Relaxed point defects in BeAl4B2O10 (P21/c)

Each is one defect in a periodic cell, named by the atoms that it adds and removes. Nearby atoms may have rearranged, and its site needn't be the most stable one. Unless it was free, the lattice is the bulk crystal's, which may come from another functional.

One interstitial H atom (Al16B8Be4HO40, net moment 1 μB), relaxed in r2SCAN with the lattice free:
69
Lattice="7.1314 4.2548 -0.0668 -7.1317 4.2555 0.0694 18.2279 0.0018 8.6882" pbc="T T T"
O 2.16 3.28 0.046
O -4.968 3.287 0.101
O 0.547 1.166 0.559
O 0.603 5.46 0.569
H -0.68 4.157 0.779
Al -0.907 2.201 0.939
Al -0.907 6.446 0.951
O 4.554 3.191 1.185
B 4.526 4.632 1.189
O -2.626 3.182 1.258
B -2.633 4.631 1.257
O 3.21 1.012 1.526
Al 8.721 4.348 1.456
O 3.229 5.254 1.531
Al 1.613 4.351 1.553
O 7.235 3.176 2.116
O 5.416 1.055 2.215
O 0.141 3.118 2.237
O 5.446 5.3 2.198
Al 3.954 2.185 2.883
O 9.443 3.132 2.862
Al 3.941 6.442 2.877
O 2.336 3.137 2.96
O 8.089 1.048 3.081
B 8.125 2.467 3.137
O 8.129 5.283 3.132
B 8.151 6.708 3.175
Al 6.461 4.306 3.446
Al 13.601 4.299 3.378
O 12.123 3.274 3.744
O 4.99 3.286 3.822
O 10.488 1.113 4.29
Be 9.161 4.179 4.297
O 10.49 5.365 4.285
O 7.71 3.1 4.42
Be 9.21 8.358 4.355
O 7.735 7.358 4.451
O 6.098 5.229 4.934
O 13.224 5.221 4.859
Al 11.766 4.193 5.243
Al 4.643 4.207 5.325
B 10.062 1.763 5.563
O 10.099 3.197 5.567
B 10.072 6.008 5.566
O 10.104 7.451 5.554
Al 14.272 2.028 5.846
O 15.898 5.379 5.829
Al 14.264 6.286 5.833
O 8.775 5.379 5.901
O 12.787 3.213 6.484
O 18.113 5.341 6.517
O 12.792 7.473 6.492
O 10.994 5.33 6.566
O 14.993 3.248 7.244
Al 9.494 4.196 7.248
Al 16.606 4.2 7.162
O 14.995 7.504 7.254
B 20.805 3.918 7.447
O 20.777 5.336 7.398
B 13.673 3.918 7.505
O 13.637 5.332 7.451
Al 19.157 2.052 7.737
Al 19.146 6.346 7.739
O 17.647 3.039 8.035
O 17.666 7.36 8.13
O 23.165 5.276 8.599
Be 14.733 2.265 8.719
Be 21.884 2.288 8.651
O 16.004 5.291 8.657
